Relaxed structures: P63mc ZnO(11-20) on Pmc21 AlGaN2(100) [wurtzite (11-20)]

1 cell of ZnO(11-20) on 1 of AlGaN2(100), with [0001] along [001]; the film is strained by −2.2% and −2.9% in the plane and +3.1% along its normal. The learned potential PET-MAD placed the film on the substrate, for up to three pairs of terminations. DFT then relaxed up to 6 Å on each side of the interface, with the rest of the substrate held and the rest of the film rigid, and the same atoms of each slab alone.

The interface (12 Al, 12 Ga, 24 N, 28 O and 28 Zn atoms), relaxed in r2SCAN+rVV10:
104
Lattice="5.0877 0 0 0 5.4351 0 0 0 53.76" pbc="T T F"
N 0.616 0.947 6.659
N 3.158 4.485 6.659
Ga 2.424 0.736 6.839
Ga 4.968 4.695 6.839
Al 0.004 1.836 8.167
N 3.204 1.845 8.191
N 0.656 3.588 8.193
Al 2.545 3.597 8.166
Ga 2.541 0.906 9.792
N 0.579 0.953 9.769
N 3.122 4.481 9.768
Ga 5.083 4.528 9.792
N 3.194 1.85 11.342
Al 5.086 1.818 11.343
N 0.649 3.585 11.342
Al 2.541 3.617 11.343
N 0.58 0.944 12.911
Ga 2.542 0.915 12.911
N 3.124 4.491 12.911
Ga 5.086 4.52 12.911
Al 0 1.816 14.482
N 3.199 1.854 14.482
N 0.655 3.581 14.482
Al 2.544 3.619 14.482
N 0.58 0.944 16.053
Ga 2.542 0.915 16.053
N 3.124 4.491 16.053
Ga 5.086 4.52 16.053
Al 0 1.816 17.623
N 3.199 1.854 17.623
N 0.655 3.581 17.623
Al 2.544 3.619 17.623
N 0.586 0.939 19.191
Ga 2.543 0.916 19.189
N 3.13 4.497 19.191
Ga 5.087 4.519 19.189
Al 0.003 1.813 20.758
N 3.2 1.855 20.755
N 0.656 3.581 20.756
Al 2.547 3.623 20.758
N 0.587 0.931 22.333
Ga 2.544 0.923 22.325
Ga 0 4.514 22.325
N 3.131 4.506 22.332
Al 5.067 1.832 23.868
N 3.21 1.881 23.867
N 0.666 3.556 23.867
Al 2.523 3.605 23.869
O 0.494 0.986 25.402
Zn 2.518 0.95 25.42
O 3.038 4.452 25.402
Zn 5.062 4.487 25.42
O 3.042 1.754 27.136
Zn 5.01 1.808 27.107
Zn 2.466 3.629 27.107
O 0.499 3.683 27.136
Zn 2.461 0.917 28.787
O 0.496 0.955 28.77
O 3.04 4.482 28.77
Zn 5.005 4.519 28.788
O 3.043 1.772 30.445
Zn 5.008 1.794 30.437
Zn 2.464 3.642 30.436
O 0.5 3.664 30.445
O 0.496 0.943 32.102
Zn 2.461 0.929 32.102
O 3.04 4.493 32.101
Zn 5.005 4.507 32.102
O 3.04 1.775 33.767
Zn 5.005 1.79 33.768
Zn 2.461 3.646 33.768
O 0.496 3.661 33.769
O 0.496 0.943 35.435
Zn 2.461 0.929 35.434
O 3.04 4.493 35.434
Zn 5.005 4.507 35.434
O 3.04 1.775 37.1
Zn 5.005 1.79 37.1
Zn 2.461 3.646 37.1
O 0.496 3.661 37.101
O 0.496 0.943 38.767
Zn 2.461 0.929 38.766
O 3.04 4.493 38.766
Zn 5.005 4.507 38.766
O 3.04 1.775 40.432
Zn 5.005 1.79 40.433
Zn 2.461 3.646 40.432
O 0.496 3.661 40.433
O 0.496 0.943 42.099
Zn 2.461 0.929 42.098
O 3.04 4.493 42.098
Zn 5.005 4.507 42.099
Zn 4.997 1.809 43.741
Zn 2.452 3.629 43.742
O 3.031 1.759 43.771
O 0.487 3.681 43.773
O 0.503 0.975 45.414
O 3.046 4.468 45.412
Zn 2.462 0.89 45.463
Zn 5.005 4.552 45.461
Zn 4.858 2.017 46.87
Zn 2.311 3.43 46.872
O 3.037 1.721 47.112
O 0.492 3.726 47.113

The strained slab of P63mc ZnO(11-20) alone (28 O and 28 Zn atoms), relaxed in r2SCAN+rVV10:
56
Lattice="5.0877 0 0 0 5.4351 0 0 0 35.84" pbc="T T F"
O 0.518 1.01 7.077
O 3.063 4.437 7.078
Zn 2.337 0.711 7.318
Zn 4.883 4.734 7.321
Zn 5.03 1.835 8.728
Zn 2.486 3.606 8.725
O 3.07 1.75 8.778
O 0.526 3.693 8.777
Zn 2.478 0.91 10.449
O 0.512 0.964 10.416
O 3.056 4.475 10.416
Zn 5.022 4.527 10.45
O 3.062 1.772 12.097
Zn 5.029 1.791 12.088
Zn 2.485 3.642 12.086
O 0.518 3.663 12.096
O 0.514 0.941 13.753
Zn 2.478 0.927 13.752
O 3.058 4.491 13.752
Zn 5.023 4.506 13.752
O 3.058 1.774 15.418
Zn 5.023 1.788 15.418
Zn 2.478 3.644 15.418
O 0.514 3.659 15.419
O 0.514 0.941 17.085
Zn 2.478 0.927 17.084
O 3.058 4.491 17.084
Zn 5.023 4.506 17.085
O 3.058 1.774 18.75
Zn 5.023 1.788 18.751
Zn 2.478 3.644 18.75
O 0.514 3.659 18.751
O 0.514 0.941 20.417
Zn 2.478 0.927 20.416
O 3.058 4.491 20.416
Zn 5.023 4.506 20.417
O 3.058 1.774 22.082
Zn 5.023 1.788 22.083
Zn 2.478 3.644 22.083
O 0.514 3.659 22.083
O 0.514 0.941 23.749
Zn 2.478 0.927 23.749
O 3.058 4.491 23.748
Zn 5.023 4.506 23.749
O 3.049 1.758 25.421
Zn 5.015 1.808 25.391
Zn 2.47 3.627 25.392
O 0.505 3.679 25.423
Zn 2.479 0.888 27.113
O 0.521 0.973 27.064
O 3.063 4.467 27.062
Zn 5.023 4.551 27.111
Zn 4.876 2.015 28.52
Zn 2.329 3.428 28.522
O 3.055 1.719 28.762
O 0.51 3.724 28.763

The interface (12 Al, 12 Ga, 24 N, 28 O and 28 Zn atoms), relaxed in r2SCAN+rVV10:
104
Lattice="5.0877 0 0 0 5.4351 0 0 0 53.76" pbc="T T F"
N 3.234 1.844 6.619
N 0.689 3.591 6.619
Al 4.994 1.993 6.831
Al 2.449 3.441 6.834
Ga 2.554 0.9 8.135
Ga 0.01 4.534 8.136
N 0.597 0.937 8.187
N 3.14 4.497 8.189
Al 0.003 1.819 9.777
N 3.195 1.841 9.753
N 0.65 3.593 9.753
Al 2.546 3.615 9.778
N 0.588 0.94 11.331
Ga 2.547 0.913 11.327
Ga 0.003 4.521 11.327
N 3.132 4.494 11.331
Al 0 1.816 12.896
N 3.199 1.854 12.896
N 0.655 3.581 12.896
Al 2.544 3.619 12.896
N 0.58 0.944 14.466
Ga 2.542 0.915 14.466
N 3.124 4.491 14.466
Ga 5.086 4.52 14.466
Al 0 1.816 16.037
N 3.199 1.854 16.037
N 0.655 3.581 16.037
Al 2.544 3.619 16.037
N 0.58 0.944 17.608
Ga 2.542 0.915 17.608
N 3.124 4.491 17.608
Ga 5.086 4.52 17.608
Al 5.086 1.817 19.175
N 3.195 1.851 19.18
N 0.652 3.584 19.18
Al 2.542 3.619 19.175
N 0.582 0.94 20.738
Ga 2.54 0.915 20.747
N 3.126 4.495 20.739
Ga 5.084 4.521 20.747
Al 5.086 1.814 22.31
N 3.2 1.862 22.323
N 0.656 3.573 22.322
Al 2.542 3.621 22.31
N 0.603 0.907 23.826
Ga 2.512 0.891 23.846
N 3.147 4.528 23.826
Ga 5.056 4.544 23.846
O 3.05 1.743 25.478
Zn 5.059 1.772 25.455
O 0.506 3.691 25.478
Zn 2.515 3.663 25.455
Zn 2.463 0.908 27.157
O 0.497 0.963 27.163
O 3.041 4.47 27.164
Zn 5.007 4.525 27.157
O 3.04 1.763 28.815
Zn 5.004 1.799 28.822
Zn 2.461 3.633 28.821
O 0.496 3.668 28.815
O 0.497 0.944 30.482
Zn 2.462 0.921 30.479
O 3.041 4.487 30.482
Zn 5.006 4.509 30.48
O 3.039 1.773 32.142
Zn 5.005 1.787 32.142
Zn 2.46 3.643 32.142
O 0.496 3.658 32.143
O 0.496 0.94 33.809
Zn 2.46 0.926 33.808
O 3.039 4.49 33.808
Zn 5.005 4.505 33.809
O 3.039 1.773 35.474
Zn 5.005 1.787 35.475
Zn 2.46 3.643 35.474
O 0.496 3.658 35.475
O 0.496 0.94 37.141
Zn 2.46 0.926 37.141
O 3.039 4.49 37.14
Zn 5.005 4.505 37.141
O 3.039 1.773 38.806
Zn 5.005 1.787 38.807
Zn 2.46 3.643 38.807
O 0.496 3.658 38.807
O 0.496 0.94 40.473
Zn 2.46 0.926 40.473
O 3.039 4.49 40.472
Zn 5.005 4.505 40.473
O 3.039 1.773 42.138
Zn 5.005 1.787 42.139
Zn 2.46 3.643 42.139
O 0.496 3.658 42.139
Zn 2.452 0.909 43.782
O 0.487 0.961 43.813
O 3.031 4.474 43.811
Zn 4.996 4.524 43.781
O 3.045 1.748 45.453
Zn 5.005 1.832 45.502
Zn 2.461 3.605 45.503
O 0.503 3.69 45.454
Zn 2.311 0.71 46.912
Zn 4.858 4.731 46.91
O 0.492 1.006 47.153
O 3.037 4.436 47.152
